Relaxed structures from a DFT study of interstitial B in In3AlAs4 (P-43m)

They can include metastable forms and reference structures, such as a clean host or a free molecule. Learned potentials proposed many of the starting structures, and made any amorphous part.

A periodic cell (Al6As24BIn18, charge +2, net moment 1 μB), relaxed in HSE06:
49
Lattice="-5.9727 -5.9727 5.9727 -5.9727 5.9727 5.9727 -5.9727 0 -11.9455" pbc="T T T"
As -7.488 1.429 -7.387
As -10.515 4.558 -7.339
In -9.081 -3.051 -5.906
Al -6.18 0.035 -5.86
In -9.006 2.972 -5.93
As -4.53 1.386 -4.611
As -7.597 -1.421 -4.482
As -10.608 1.446 -4.54
As -10.58 -4.622 -4.415
In -12.016 -2.995 -2.953
In -3.03 -0.019 -3.004
In -12.153 2.884 -3.021
In -6.154 -2.903 -2.926
In -9.156 0.008 -2.945
As -7.182 1.229 -1.648
As -4.499 -1.518 -1.465
As -10.615 -1.445 -1.361
As -13.547 1.398 -1.424
As -10.78 4.39 -1.258
In -8.969 -2.98 -0.022
Al -5.86 -0.078 -0.015
Al -12.151 -0.043 -0.042
Al -0.038 0.002 0.027
In -8.032 2.942 -0.017
B -10.293 2.987 0.017
As -10.729 1.565 1.3
As -7.404 -1.415 1.373
As -1.481 -1.4 1.448
As -4.519 1.445 1.391
As -13.442 -1.469 1.501
As -7.151 4.698 1.559
In -11.822 -2.957 2.896
In -8.923 0.103 2.859
In -6.02 -2.978 2.983
In -3.059 -0.019 3.011
In -15.004 -0.12 3.108
In -5.861 2.95 3.061
As -10.455 -1.355 4.443
As -7.425 -4.571 4.511
As -7.395 1.425 4.512
As -4.592 -1.467 4.566
As -13.421 1.379 4.556
In -8.94 -2.969 5.912
Al -11.827 0.079 5.923
Al -6.02 -0.036 5.972
In -8.905 2.964 5.967
As -7.442 -1.446 7.412
As -10.497 1.496 7.402
In -9.048 -0.043 8.922

A periodic cell (Al6As24BIn18, net moment 1 μB), relaxed in HSE06:
49
Lattice="-5.9727 -5.9727 5.9727 -5.9727 5.9727 5.9727 -5.9727 0 -11.9455" pbc="T T T"
As -7.429 1.421 -7.392
As -10.554 4.568 -7.348
In -8.766 -2.812 -6.071
Al -5.883 0.105 -5.983
In -8.976 2.994 -5.973
Al -11.955 0.036 -5.946
B -11.141 -4.592 -4.671
As -7.274 -1.301 -4.546
As -10.491 1.432 -4.53
As -9.575 -3.906 -3.808
In -12.081 -2.999 -3.051
In -5.968 -2.964 -2.97
In -8.957 -0.023 -2.976
In -3.001 -0.023 -3.019
In -11.922 3.002 -3.013
In -5.931 2.956 -2.977
In -14.941 0.008 -2.901
As -10.572 -1.427 -1.459
As -4.54 -1.413 -1.414
As -13.321 1.441 -1.423
As -7.401 1.43 -1.429
As -10.495 4.551 -1.431
In -8.935 -2.924 -0.049
Al -11.883 0.038 0.027
Al -5.958 0.03 0.018
Al -0.125 0.035 0.014
In -8.947 2.981 0.01
As -10.434 -4.482 1.41
As -13.298 -1.479 1.391
As -1.479 -1.461 1.443
As -7.393 -1.401 1.434
As -7.384 4.526 1.443
As -4.525 1.448 1.453
As -10.491 1.456 1.476
In -6.001 -2.989 2.99
In -8.949 -0.004 3.013
In -3.008 -0.023 2.999
In -5.95 2.996 3.01
In -14.63 -0.177 3.176
As -7.466 -4.544 4.492
As -7.398 1.445 4.549
As -10.513 -1.428 4.561
As -4.581 -1.433 4.569
As -13.237 1.443 4.676
In -8.953 -2.986 5.969
In -8.982 2.966 5.977
Al -11.863 -0.004 6.075
As -7.461 -1.36 7.395
As -10.477 1.438 7.483

A periodic cell (Al6As24BIn18, charge -2, net moment 1 μB), relaxed in HSE06:
49
Lattice="-5.9727 -5.9727 5.9727 -5.9727 5.9727 5.9727 -5.9727 0 -11.9455" pbc="T T T"
As -7.264 1.14 -7.664
In -8.638 2.955 -6.261
Al -5.949 -0.087 -5.987
In -9.219 -3.038 -5.701
As -10.378 1.591 -4.653
As -7.475 -1.413 -4.53
As -4.602 1.455 -4.535
As -10.75 -4.826 -4.405
B -12.402 -4.075 -3.422
In -12.023 -1.918 -3.066
In -6.024 -2.917 -2.956
In -3.031 0.015 -2.98
In -8.884 0.189 -3.012
In -11.952 2.992 -3.012
As -4.555 -1.428 -1.407
As -7.278 1.527 -1.433
As -10.469 4.443 -1.387
As -10.367 -1.09 -1.286
As -13.47 1.573 -1.332
In -9.004 -2.991 -0.021
Al -5.96 0.014 0.015
Al -11.978 0.154 0.057
In -8.902 2.928 0.06
As -13.301 -1.448 1.389
As -7.513 -1.352 1.424
As -4.483 1.362 1.441
As -7.41 4.639 1.371
As -10.526 1.503 1.532
In -5.931 3.045 2.808
In -6.124 -2.94 2.97
In -14.926 -0.12 2.983
In -11.783 -2.795 3.088
In -3.153 -0.253 3.066
In -9.059 -0.008 3.119
As -7.35 1.541 4.394
As -7.351 -4.643 4.53
As -13.424 1.435 4.503
As -4.716 -1.536 4.679
As -10.3 -1.541 4.815
Al -11.895 0.017 5.874
Al -5.941 0.195 5.933
In -8.96 2.915 5.93
Al -5.935 5.75 5.85
In -8.035 -3.625 6.883
As -7.723 -0.954 7.067
As -10.626 1.527 7.399
As -7.461 4.487 7.372
In -9.032 0.176 9.005
As -10.407 -1.535 10.405

A periodic cell (Al6As24BIn18, charge +3), relaxed in DD-RSH-CAM:
49
Lattice="-5.9727 -5.9727 5.9727 -5.9727 5.9727 5.9727 -5.9727 0 -11.9455" pbc="T T T"
In -8.946 0.009 -8.917
As -7.381 1.417 -7.38
As -10.492 -1.382 -7.34
In -9.052 -3.065 -5.983
Al -5.855 0.105 -5.979
In -8.911 3.036 -6.026
As -10.58 1.565 -4.64
As -10.542 -4.567 -4.49
As -13.366 -1.394 -4.525
As -7.206 -1.225 -4.285
In -2.924 0.062 -3.111
In -11.982 -2.994 -2.986
In -9.275 0.043 -3.049
In -12.013 3.038 -3.023
B -6.407 -0.405 -2.548
As -4.76 -1.264 -1.62
As -7.247 1.227 -1.58
As -10.549 4.545 -1.466
As -10.552 -1.465 -1.414
As -16.468 -1.387 -1.444
As -13.358 1.48 -1.409
In -8.802 -2.872 -0.074
Al -11.978 -0.026 -0.023
In -9.015 3.043 -0.008
Al -5.896 0.064 0.191
As -10.366 -4.427 1.316
As -10.394 1.299 1.317
As -13.367 -1.429 1.438
As -1.48 -1.366 1.383
As -7.357 4.493 1.38
As -7.317 -1.415 1.484
As -4.454 1.502 1.494
In -11.829 -2.961 2.889
In -11.882 2.701 2.9
In -8.931 -0.061 3.019
In -14.931 -0.026 2.98
In -5.935 3.014 3.006
In -5.939 -2.983 3.058
As -7.404 -4.564 4.534
As -13.372 1.38 4.535
As -7.4 1.443 4.493
As -10.501 -1.461 4.557
Al -11.928 -0.021 5.944
In -8.901 -2.969 5.973
Al -6.008 0.031 5.985
In -8.891 2.886 6.047
As -10.568 1.451 7.391
In -8.96 0.049 8.947
Al -11.929 0.01 11.918

A periodic cell (Al6As24BIn18, charge +2, net moment 1 μB), relaxed in DD-RSH-CAM:
49
Lattice="-5.9727 -5.9727 5.9727 -5.9727 5.9727 5.9727 -5.9727 0 -11.9455" pbc="T T T"
As -7.485 1.426 -7.387
As -10.517 4.562 -7.334
In -9.082 -3.054 -5.904
Al -6.182 0.035 -5.861
In -9.004 2.972 -5.929
As -4.532 1.382 -4.618
As -7.597 -1.418 -4.484
As -10.612 1.446 -4.545
As -10.581 -4.628 -4.413
In -12.014 -2.993 -2.952
In -3.033 -0.02 -3.005
In -12.152 2.887 -3.021
In -6.155 -2.906 -2.926
In -9.16 0.009 -2.944
As -7.178 1.22 -1.653
As -4.501 -1.52 -1.462
As -10.619 -1.442 -1.353
As -13.545 1.395 -1.421
As -10.782 4.392 -1.254
In -8.966 -2.98 -0.023
Al -5.858 -0.079 -0.017
Al -12.152 -0.042 -0.038
Al -0.038 0.004 0.027
In -8.028 2.94 -0.018
B -10.294 2.987 0.018
As -10.73 1.563 1.299
As -7.401 -1.411 1.37
As -1.478 -1.394 1.446
As -4.523 1.445 1.386
As -13.439 -1.466 1.502
As -7.148 4.705 1.56
In -11.819 -2.958 2.895
In -8.924 0.109 2.854
In -6.023 -2.977 2.983
In -3.062 -0.018 3.011
In -15.007 -0.126 3.113
In -5.861 2.951 3.062
As -10.456 -1.348 4.443
As -7.423 -4.576 4.513
As -7.392 1.42 4.513
As -4.594 -1.466 4.57
As -13.419 1.373 4.559
In -8.94 -2.967 5.909
Al -11.825 0.08 5.923
Al -6.019 -0.037 5.971
In -8.902 2.964 5.968
As -7.439 -1.444 7.409
As -10.5 1.496 7.401
In -9.048 -0.044 8.921

A periodic cell (Al6As24BIn18, net moment 1 μB), relaxed in DD-RSH-CAM:
49
Lattice="-5.9727 -5.9727 5.9727 -5.9727 5.9727 5.9727 -5.9727 0 -11.9455" pbc="T T T"
As -7.426 1.417 -7.39
As -10.558 4.572 -7.342
In -8.766 -2.813 -6.072
Al -5.88 0.108 -5.983
In -8.977 2.993 -5.974
Al -11.955 0.038 -5.946
B -11.135 -4.594 -4.67
As -7.271 -1.296 -4.551
As -10.492 1.428 -4.531
As -9.571 -3.902 -3.803
In -12.081 -2.998 -3.05
In -5.973 -2.964 -2.971
In -8.957 -0.026 -2.975
In -3.002 -0.026 -3.02
In -11.922 3.001 -3.014
In -5.933 2.956 -2.977
In -14.94 0.006 -2.899
As -10.579 -1.424 -1.457
As -4.545 -1.411 -1.412
As -13.318 1.437 -1.42
As -7.4 1.427 -1.427
As -10.501 4.554 -1.429
In -8.936 -2.922 -0.054
Al -11.882 0.041 0.029
Al -5.958 0.031 0.018
Al -0.123 0.037 0.016
In -8.949 2.981 0.008
As -10.433 -4.481 1.407
As -13.295 -1.477 1.385
As -1.476 -1.458 1.44
As -7.391 -1.398 1.429
As -7.382 4.527 1.439
As -4.527 1.445 1.45
As -10.494 1.455 1.476
In -6.002 -2.989 2.989
In -8.949 -0.005 3.013
In -3.01 -0.025 3.001
In -5.948 2.997 3.01
In -14.629 -0.182 3.177
As -7.463 -4.547 4.494
As -10.518 -1.425 4.564
As -4.587 -1.432 4.573
As -7.395 1.443 4.55
As -13.235 1.439 4.68
In -8.952 -2.986 5.969
In -8.982 2.967 5.976
Al -11.862 -0.005 6.078
As -7.458 -1.356 7.392
As -10.477 1.435 7.482

A periodic cell (Al6As24BIn18, charge -2, net moment 1 μB), relaxed in DD-RSH-CAM:
49
Lattice="-5.9727 -5.9727 5.9727 -5.9727 5.9727 5.9727 -5.9727 0 -11.9455" pbc="T T T"
As -7.259 1.138 -7.663
In -8.634 2.953 -6.26
Al -5.948 -0.086 -5.987
In -9.219 -3.04 -5.694
As -10.38 1.591 -4.657
As -7.473 -1.409 -4.534
As -4.61 1.455 -4.535
As -10.755 -4.829 -4.406
B -12.405 -4.076 -3.424
In -12.022 -1.914 -3.073
In -6.026 -2.916 -2.955
In -3.035 0.015 -2.981
In -8.885 0.19 -3.012
In -11.952 2.995 -3.013
As -4.557 -1.428 -1.402
As -7.272 1.527 -1.434
As -10.47 4.444 -1.383
As -10.368 -1.09 -1.28
As -13.469 1.574 -1.327
In -9.004 -2.996 -0.021
Al -5.962 0.014 0.014
Al -11.978 0.156 0.06
In -8.899 2.925 0.063
As -13.295 -1.448 1.387
As -7.518 -1.345 1.419
As -4.486 1.363 1.433
As -7.409 4.649 1.364
As -10.527 1.498 1.534
In -5.932 3.05 2.801
In -6.128 -2.935 2.968
In -14.924 -0.122 2.982
In -11.775 -2.791 3.093
In -3.158 -0.252 3.067
In -9.064 -0.015 3.128
As -7.346 1.54 4.391
As -4.435 4.435 4.435
As -7.35 -4.645 4.529
As -13.418 1.429 4.507
As -4.721 -1.538 4.685
As -10.286 -1.56 4.838
Al -5.934 5.75 5.848
Al -11.886 0.011 5.868
Al -5.941 0.199 5.929
In -8.958 2.913 5.93
In -8.039 -3.62 6.877
As -7.728 -0.945 7.056
As -10.632 1.525 7.396
As -7.46 4.495 7.37
In -9.035 0.178 9.006

A periodic cell (Al6As24BIn18, charge +2, net moment 1 μB), relaxed in HSE06:
49
Lattice="-5.9727 -5.9727 5.9727 -5.9727 5.9727 5.9727 -5.9727 0 -11.9455" pbc="T T T"
As -10.519 -1.41 -7.362
As -10.493 4.53 -7.385
As -7.413 1.347 -7.348
Al -5.796 0.078 -5.987
In -8.907 2.985 -5.982
In -8.982 -2.876 -5.855
As -10.752 1.606 -4.688
As -10.501 -4.514 -4.499
As -13.389 -1.413 -4.497
As -7.184 -1.301 -4.387
In -12.057 -3.074 -2.985
In -9.887 -0.002 -2.958
B -7.621 -0.005 -2.983
In -2.878 -0.043 -3.02
In -14.946 0.031 -2.937
In -12.064 3.082 -2.937
As -7.172 1.286 -1.573
As -4.389 -1.458 -1.417
As -10.477 4.51 -1.434
As -13.43 1.516 -1.344
As -10.738 -1.607 -1.217
In -8.927 2.881 -0.093
In -8.783 -2.952 -0.011
Al -5.779 -0.076 0.041
Al -17.873 0.012 0.009
Al -12.073 0.023 0.081
As -7.358 4.466 1.349
As -10.338 -4.512 1.4
As -7.303 -1.396 1.44
As -1.45 -1.37 1.425
As -10.477 1.379 1.38
As -4.488 1.461 1.447
As -13.417 -1.451 1.506
In -11.767 -2.93 2.882
In -5.925 -2.998 3.007
In -14.935 0.025 3.018
In -8.935 -0.025 2.959
In -3.01 -0.012 3.006
In -5.943 2.992 2.984
In -11.746 2.923 3.066
As -7.352 -4.554 4.535
As -13.309 1.422 4.51
As -7.421 1.438 4.48
As -10.46 -1.432 4.55
Al -6.077 -0.014 5.916
In -8.906 -2.998 5.966
Al -11.906 -0.009 5.967
In -8.89 2.939 6.013
As -10.498 1.426 7.416

A periodic cell (Al6As24BIn18, charge +2, net moment 1 μB), relaxed in DD-RSH-CAM:
49
Lattice="-5.9727 -5.9727 5.9727 -5.9727 5.9727 5.9727 -5.9727 0 -11.9455" pbc="T T T"
As -10.52 -1.408 -7.359
As -10.494 4.531 -7.381
As -7.41 1.339 -7.345
Al -5.793 0.079 -5.986
In -8.903 2.983 -5.982
In -8.978 -2.868 -5.849
As -10.755 1.607 -4.695
As -10.502 -4.515 -4.503
As -13.384 -1.407 -4.496
As -7.182 -1.298 -4.39
In -12.057 -3.077 -2.985
In -9.897 -0.004 -2.956
B -7.623 -0.006 -2.983
In -2.879 -0.045 -3.022
In -14.947 0.033 -2.934
In -12.065 3.084 -2.938
As -7.17 1.281 -1.571
As -4.39 -1.455 -1.414
As -10.481 4.509 -1.429
As -13.428 1.516 -1.339
As -10.743 -1.612 -1.207
In -8.924 2.871 -0.102
In -8.777 -2.949 -0.011
Al -5.778 -0.074 0.042
Al -17.871 0.014 0.007
Al -12.076 0.022 0.082
As -7.354 4.467 1.344
As -10.337 -4.511 1.399
As -7.299 -1.39 1.441
As -1.446 -1.365 1.419
As -10.482 1.377 1.373
As -4.491 1.461 1.444
As -13.417 -1.449 1.506
In -11.769 -2.931 2.884
In -5.923 -2.998 3.007
In -14.94 0.025 3.02
In -8.94 -0.025 2.958
In -3.012 -0.012 3.004
In -5.944 2.994 2.985
In -11.745 2.925 3.062
As -7.349 -4.557 4.536
As -13.306 1.42 4.509
As -7.419 1.435 4.481
As -10.462 -1.431 4.556
Al -6.077 -0.014 5.915
In -8.903 -2.997 5.967
Al -11.907 -0.009 5.966
In -8.889 2.938 6.014
As -10.501 1.423 7.413

A periodic cell (Al6As24BIn18, charge +3), relaxed in HSE06:
49
Lattice="-5.9727 -5.9727 5.9727 -5.9727 5.9727 5.9727 -5.9727 0 -11.9455" pbc="T T T"
In -8.942 0.009 -8.917
As -10.498 -1.385 -7.355
As -7.386 1.43 -7.391
In -9.093 -3.111 -6.038
Al -5.859 0.116 -5.987
In -8.92 3.029 -6.021
As -10.573 1.554 -4.627
As -10.544 -4.57 -4.483
As -13.371 -1.404 -4.529
As -7.19 -1.213 -4.281
In -2.925 0.074 -3.105
In -11.978 -2.985 -2.987
In -9.252 0.039 -3.045
In -12.002 3.037 -3.02
B -6.388 -0.378 -2.561
As -4.766 -1.248 -1.624
As -7.241 1.235 -1.586
As -10.545 4.552 -1.471
As -10.541 -1.462 -1.421
As -16.469 -1.391 -1.437
As -13.351 1.47 -1.424
In -8.81 -2.877 -0.071
Al -11.97 -0.027 -0.023
In -9.048 3.07 0.028
Al -5.902 0.067 0.187
As -10.367 -4.424 1.318
As -10.404 1.309 1.339
As -13.369 -1.434 1.431
As -1.479 -1.375 1.394
As -7.362 4.495 1.394
As -7.325 -1.415 1.479
As -4.455 1.497 1.499
In -11.83 -2.956 2.884
In -11.891 2.72 2.912
In -5.945 -2.981 3.044
In -8.926 -0.06 3.018
In -14.919 -0.028 2.977
In -5.929 3.015 3.005
As -7.404 -4.551 4.532
As -10.499 -1.459 4.548
As -13.374 1.385 4.533
As -7.391 1.441 4.488
Al -11.931 -0.024 5.942
In -8.912 -2.972 5.972
Al -6.005 0.027 5.987
In -8.86 2.848 6.081
As -10.565 1.439 7.402
In -8.957 0.03 8.951
Al -11.938 0.01 11.919

A periodic cell (Al6As24BIn18, charge +2, atomic moments summing to 0.6 μB), relaxed in HSE06:
49
Lattice="-5.9727 -5.9727 5.9727 -5.9727 5.9727 5.9727 -5.9727 0 -11.9455" pbc="T T T"
As -7.489 1.429 -7.389
As -10.514 4.559 -7.338
In -9.081 -3.05 -5.906
Al -6.179 0.037 -5.861
In -9.005 2.972 -5.931
As -4.529 1.387 -4.611
As -7.592 -1.422 -4.484
As -10.604 1.444 -4.541
As -10.581 -4.622 -4.417
In -12.015 -2.994 -2.953
In -3.03 -0.019 -3.003
In -12.151 2.882 -3.023
In -6.153 -2.903 -2.924
In -9.153 0.005 -2.945
As -7.182 1.229 -1.645
As -4.5 -1.517 -1.462
As -10.617 -1.444 -1.36
As -13.547 1.4 -1.424
As -10.78 4.392 -1.26
In -8.969 -2.979 -0.022
Al -5.86 -0.078 -0.013
Al -12.153 -0.042 -0.043
Al -0.04 0 0.028
In -8.034 2.943 -0.018
B -10.295 2.988 0.016
As -10.731 1.565 1.3
As -7.404 -1.416 1.375
As -1.483 -1.403 1.449
As -4.518 1.446 1.392
As -13.441 -1.469 1.5
As -7.152 4.698 1.559
In -11.823 -2.958 2.896
In -8.924 0.103 2.861
In -6.019 -2.98 2.982
In -3.06 -0.021 3.012
In -15.004 -0.118 3.106
In -5.859 2.951 3.061
As -10.457 -1.355 4.444
As -7.424 -4.572 4.511
As -7.394 1.426 4.511
As -4.595 -1.468 4.566
As -13.421 1.379 4.557
In -8.938 -2.968 5.912
Al -11.828 0.079 5.923
Al -6.02 -0.036 5.972
In -8.905 2.963 5.966
As -7.443 -1.445 7.412
As -10.497 1.493 7.4
In -9.047 -0.042 8.923

A periodic cell (Al6As24BIn18, charge +1), relaxed in HSE06:
49
Lattice="-5.9727 -5.9727 5.9727 -5.9727 5.9727 5.9727 -5.9727 0 -11.9455" pbc="T T T"
As -7.413 1.422 -7.398
In -8.757 -2.779 -6.111
Al -5.901 0.092 -5.957
In -8.973 2.98 -5.96
Al -11.93 0.027 -5.946
B -10.875 -4.887 -4.89
As -7.299 -1.322 -4.522
As -10.498 1.434 -4.516
As -9.801 -3.826 -3.825
In -5.945 -2.951 -2.958
In -14.935 -0.001 -2.959
In -8.936 0.026 -2.969
In -3.006 -0.009 -3.017
In -11.937 2.995 -3.003
In -12.082 -2.775 -2.783
As -4.53 -1.408 -1.411
As -13.345 1.425 -1.424
As -7.385 1.45 -1.422
As -10.533 4.541 -1.409
As -10.481 -1.327 -1.328
In -8.909 -2.946 0.027
Al -5.958 0.018 0.007
In -8.945 2.984 0.012
Al -11.908 0.085 0.085
As -10.473 -4.475 1.434
As -13.35 -1.433 1.413
As -4.538 1.438 1.428
As -7.397 4.539 1.438
As -7.37 -1.397 1.456
As -10.477 1.474 1.499
In -11.921 -2.971 3.006
In -5.975 -2.993 2.993
In -8.937 -0.002 3.021
In -2.998 0.006 2.96
In -5.982 2.962 2.972
In -14.723 -0.146 3.191
As -7.444 -4.546 4.497
As -4.559 -1.407 4.54
As -4.54 4.494 4.513
As -10.499 -1.421 4.567
As -7.389 1.434 4.565
As -13.275 1.458 4.635
Al -6.108 5.844 5.847
In -8.958 -3.005 5.971
Al -11.891 -0.005 6.042
In -8.989 2.953 5.972
As -7.414 -1.411 7.392
As -7.452 4.497 7.407
As -10.497 1.428 7.455

A periodic cell (Al6As24BIn18, atomic moments summing to 0.5 μB), relaxed in HSE06:
49
Lattice="-5.9727 -5.9727 5.9727 -5.9727 5.9727 5.9727 -5.9727 0 -11.9455" pbc="T T T"
As -7.426 1.422 -7.394
As -10.555 4.566 -7.349
In -8.764 -2.813 -6.072
Al -5.882 0.106 -5.983
In -8.976 2.993 -5.973
Al -11.954 0.036 -5.945
B -11.142 -4.593 -4.673
As -7.275 -1.3 -4.548
As -10.491 1.433 -4.528
As -9.575 -3.906 -3.81
In -12.079 -2.997 -3.052
In -5.97 -2.965 -2.972
In -8.957 -0.022 -2.975
In -3 -0.022 -3.019
In -11.922 3.005 -3.012
In -5.93 2.958 -2.976
In -14.942 0.008 -2.901
As -10.571 -1.428 -1.458
As -4.539 -1.415 -1.416
As -13.32 1.44 -1.425
As -7.4 1.431 -1.429
As -10.493 4.552 -1.43
In -8.935 -2.924 -0.047
Al -11.884 0.037 0.026
Al -5.957 0.029 0.016
Al -0.126 0.033 0.014
In -8.948 2.979 0.012
As -10.434 -4.482 1.41
As -13.298 -1.479 1.392
As -1.483 -1.46 1.444
As -7.392 -1.399 1.432
As -7.385 4.527 1.441
As -4.527 1.446 1.451
As -10.493 1.453 1.477
In -6.003 -2.989 2.991
In -8.947 -0.003 3.012
In -3.01 -0.022 3.001
In -5.951 2.996 3.008
In -14.629 -0.175 3.176
As -7.467 -4.544 4.495
As -7.395 1.445 4.549
As -10.512 -1.426 4.561
As -4.582 -1.434 4.57
As -13.237 1.443 4.678
In -8.953 -2.985 5.971
In -8.983 2.964 5.978
Al -11.863 -0.004 6.075
As -7.461 -1.358 7.396
As -10.48 1.438 7.485

A periodic cell (Al6As24BIn18, charge -1), relaxed in HSE06:
49
Lattice="-5.9727 -5.9727 5.9727 -5.9727 5.9727 5.9727 -5.9727 0 -11.9455" pbc="T T T"
As -7.27 1.176 -7.652
In -8.714 2.898 -6.164
Al -5.946 -0.071 -5.987
In -9.151 -3.066 -5.772
As -10.418 1.543 -4.619
As -7.471 -1.413 -4.539
As -4.607 1.451 -4.527
As -10.736 -4.791 -4.415
B -12.426 -4.097 -3.447
In -11.984 -1.973 -3.059
In -6.023 -2.916 -2.956
In -3.036 0.007 -2.981
In -8.859 0.183 -2.996
In -11.963 3.001 -3.005
As -16.356 -1.533 -1.529
As -4.555 -1.43 -1.406
As -13.457 1.526 -1.36
As -7.284 1.526 -1.419
As -10.478 4.449 -1.394
As -10.375 -1.107 -1.276
In -8.999 -3.007 -0.007
Al -5.959 0.002 0.018
Al -11.972 0.161 0.096
In -8.908 2.942 0.057
As -13.319 -1.447 1.401
As -7.506 -1.364 1.426
As -4.488 1.379 1.43
As -7.41 4.638 1.375
As -10.516 1.505 1.533
In -5.92 3.059 2.816
In -6.112 -2.935 2.983
In -14.933 -0.099 2.989
In -11.795 -2.804 3.087
In -3.154 -0.21 3.057
In -9.066 -0.035 3.112
As -7.378 1.557 4.37
As -7.341 -4.651 4.516
As -13.421 1.439 4.5
As -4.698 -1.517 4.675
As -10.307 -1.556 4.813
Al -5.917 5.772 5.847
Al -11.902 0.002 5.864
Al -5.968 0.229 5.874
In -8.944 2.94 5.94
In -8.051 -3.621 6.845
As -7.652 -0.961 7.128
As -10.638 1.543 7.371
As -7.444 4.511 7.382
In -9.086 0.202 8.971

A periodic cell (Al6As24BIn18, charge -3), relaxed in HSE06:
49
Lattice="-5.9727 -5.9727 5.9727 -5.9727 5.9727 5.9727 -5.9727 0 -11.9455" pbc="T T T"
As -7.454 1.375 -7.407
As -10.52 4.552 -7.328
In -9.115 -3.293 -6.024
Al -5.917 -0.048 -6.032
In -8.98 2.898 -5.948
Al -11.693 -5.771 -5.745
As -7.374 -1.544 -4.763
B -10.272 -4.705 -4.686
As -10.575 1.366 -4.552
As -4.497 1.377 -4.6
As -10.103 -3.278 -3.229
In -9.199 -0.467 -3.218
In -2.906 -0.031 -3.05
In -5.929 2.851 -2.956
In -11.912 3.013 -2.995
In -6.043 -2.874 -2.919
In -12.3 -2.442 -2.447
As -7.493 1.244 -1.596
As -13.345 1.432 -1.523
As -10.412 4.56 -1.51
As -4.517 -1.358 -1.412
As -10.547 -1.026 -1.026
In -9.149 -3.194 -0.436
In -8.92 2.893 -0.12
Al -6.032 0.025 -0.011
Al -12.092 0.222 0.224
As -7.511 -1.54 1.228
As -13.282 -1.587 1.425
As -4.548 1.406 1.445
As -7.349 4.466 1.361
As -10.524 1.596 1.539
In -15.004 -0.06 2.631
In -8.969 -0.069 2.849
In -6.073 -2.922 2.926
In -2.996 -0.088 2.966
In -5.94 2.994 3.023
As -13.306 1.244 4.408
As -7.298 -4.618 4.532
As -10.437 -1.512 4.513
As -4.568 -1.484 4.544
As -7.449 1.389 4.476
In -8.902 -3.102 5.946
Al -11.875 -0.049 5.913
Al -6.014 -0.018 5.937
In -8.951 2.981 5.955
As -7.351 4.554 7.349
As -7.498 -1.402 7.384
As -10.559 1.455 7.39
In -9.031 0.012 8.956

A periodic cell (Al6As24BIn18, charge -2, atomic moments summing to 0.3 μB), relaxed in HSE06:
49
Lattice="-5.9727 -5.9727 5.9727 -5.9727 5.9727 5.9727 -5.9727 0 -11.9455" pbc="T T T"
As -7.265 1.14 -7.66
In -8.639 2.958 -6.26
Al -5.948 -0.088 -5.987
In -9.221 -3.039 -5.702
As -10.376 1.589 -4.65
As -7.474 -1.415 -4.531
As -4.601 1.453 -4.537
As -10.754 -4.825 -4.406
B -12.404 -4.075 -3.419
In -12.023 -1.919 -3.064
In -6.023 -2.919 -2.958
In -3.031 0.015 -2.98
In -8.88 0.189 -3.011
In -11.951 2.992 -3.011
As -4.557 -1.428 -1.409
As -7.275 1.528 -1.431
As -10.468 4.443 -1.387
As -10.367 -1.086 -1.287
As -13.47 1.571 -1.332
In -9.005 -2.99 -0.024
Al -5.958 0.014 0.016
Al -11.978 0.154 0.058
In -8.902 2.928 0.059
As -13.3 -1.447 1.389
As -7.512 -1.353 1.422
As -4.482 1.361 1.444
As -7.412 4.639 1.371
As -10.525 1.501 1.531
In -5.933 3.045 2.808
In -6.122 -2.939 2.97
In -14.928 -0.118 2.981
In -11.782 -2.797 3.086
In -3.152 -0.254 3.068
In -9.057 -0.008 3.119
As -7.35 1.542 4.396
As -7.35 -4.643 4.53
As -13.424 1.436 4.502
As -4.718 -1.535 4.679
As -10.305 -1.537 4.814
Al -11.898 0.019 5.875
Al -5.94 0.197 5.933
In -8.961 2.916 5.93
Al -5.936 5.75 5.85
In -8.036 -3.626 6.882
As -7.72 -0.954 7.067
As -10.626 1.526 7.399
As -7.461 4.486 7.371
In -9.031 0.175 9.004
As -10.408 -1.534 10.404

A periodic cell (Al6As24BIn18, charge +3), relaxed in DD-RSH-CAM:
49
Lattice="-5.9727 -5.9727 5.9727 -5.9727 5.9727 5.9727 -5.9727 0 -11.9455" pbc="T T T"
In -8.939 0.012 -8.915
As -7.378 1.43 -7.386
As -10.498 -1.381 -7.349
In -9.082 -3.1 -6.026
Al -5.859 0.118 -5.986
In -8.917 3.036 -6.021
As -10.575 1.552 -4.636
As -10.546 -4.577 -4.49
As -13.367 -1.399 -4.535
As -7.186 -1.208 -4.28
In -2.918 0.064 -3.108
In -11.973 -2.986 -2.995
In -9.255 0.047 -3.041
In -12.002 3.037 -3.027
B -6.388 -0.38 -2.561
As -4.771 -1.242 -1.618
As -7.233 1.229 -1.579
As -10.552 4.551 -1.462
As -10.549 -1.458 -1.418
As -16.474 -1.384 -1.435
As -13.346 1.47 -1.419
In -8.816 -2.88 -0.074
Al -11.973 -0.027 -0.024
In -9.036 3.056 0.018
Al -5.901 0.067 0.197
As -10.37 -4.432 1.319
As -10.409 1.302 1.33
As -13.364 -1.427 1.431
As -1.48 -1.369 1.384
As -7.353 4.491 1.385
As -7.323 -1.416 1.473
As -4.459 1.494 1.499
In -11.828 -2.954 2.887
In -11.888 2.715 2.915
In -5.942 -2.98 3.044
In -8.928 -0.063 3.015
In -14.926 -0.033 2.98
In -5.934 3.01 3.015
As -7.401 -4.555 4.535
As -13.373 1.377 4.538
As -7.391 1.431 4.497
As -10.506 -1.452 4.555
Al -11.933 -0.022 5.943
In -8.916 -2.97 5.971
Al -6.003 0.025 5.988
In -8.875 2.86 6.065
As -10.569 1.438 7.395
In -8.956 0.035 8.949
Al -11.939 0.011 11.917
